Relaxed crystal structures

AgFeO2 (R-3m), relaxed in PBE:
{"group": "R-3m", "cell": {"a": 3.062, "c": 18.716}, "sites": [["Ag", "3a", 0, 0, 0], ["Fe", "3b", 0, 0, 0.5], ["O", "6c", 0, 0, 0.1123]]}

MgVO2 (R-3m), relaxed in PBE:
{"group": "R-3m", "cell": {"a": 2.95, "c": 15.287}, "sites": [["Mg", "3a", 0, 0, 0], ["V", "3b", 0, 0, 0.5], ["O", "6c", 0, 0, 0.2545]]}

MgVO2 (R-3m), relaxed in PBE:
{"group": "R-3m", "cell": {"a": 3.07, "c": 14.792}, "sites": [["Mg", "3a", 0, 0, 0], ["V", "3b", 0, 0, 0.5], ["O", "6c", 0, 0, 0.2526]]}

NaMoO2 (R-3m), relaxed in PBE:
{"group": "R-3m", "cell": {"a": 2.861, "c": 17.889}, "sites": [["Na", "3a", 0, 0, 0], ["Mo", "3b", 0, 0, 0.5], ["O", "6c", 0, 0, 0.2429]]}

MgCrO2 (P2/c), relaxed in PBE:
{"group": "P2/c", "cell": {"a": 5.751, "b": 2.837, "c": 5.625, "beta": 114.9}, "sites": [["Mg", "2e", 0, 0.2386, 0.25], ["Cr", "2f", 0.5, 0.2154, 0.25], ["O", "4g", 0.2247, 0.2713, 0.6688]]}

LiVO2 (R-3m), relaxed in PBE:
{"group": "R-3m", "cell": {"a": 2.864, "c": 14.887}, "sites": [["Li", "3a", 0, 0, 0], ["V", "3b", 0, 0, 0.5], ["O", "6c", 0, 0, 0.2452]]}

AlCrO2 (P2/c), relaxed in PBE:
{"group": "P2/c", "cell": {"a": 6.159, "b": 2.853, "c": 4.979, "beta": 105.68}, "sites": [["Al", "2e", 0, 0.248, 0.25], ["Cr", "2f", 0.5, 0.7117, 0.25], ["O", "4g", 0.1653, 0.2533, 0.6386]]}

CaCrO2 (P2/c), relaxed in PBE:
{"group": "P2/c", "cell": {"a": 6.132, "b": 3.006, "c": 6.41, "beta": 118.98}, "sites": [["Ca", "2e", 0, 0.236, 0.25], ["Cr", "2f", 0.5, 0.2188, 0.25], ["O", "4g", 0.2495, 0.2733, 0.6789]]}

NaMnO2 (C2/m), relaxed in PBE:
{"group": "C2/m", "cell": {"a": 5.097, "b": 3.163, "c": 5.563, "beta": 105.61}, "sites": [["Na", "2a", 0, 0, 0], ["Mn", "2d", 0, 0.5, 0.5], ["O", "4i", 0.2499, 0, 0.6995]]}

MgMnO2 (R-3m), relaxed in PBE:
{"group": "R-3m", "cell": {"a": 3.06, "c": 15.266}, "sites": [["Mg", "3a", 0, 0, 0], ["Mn", "3b", 0, 0, 0.5], ["O", "6c", 0, 0, 0.2551]]}
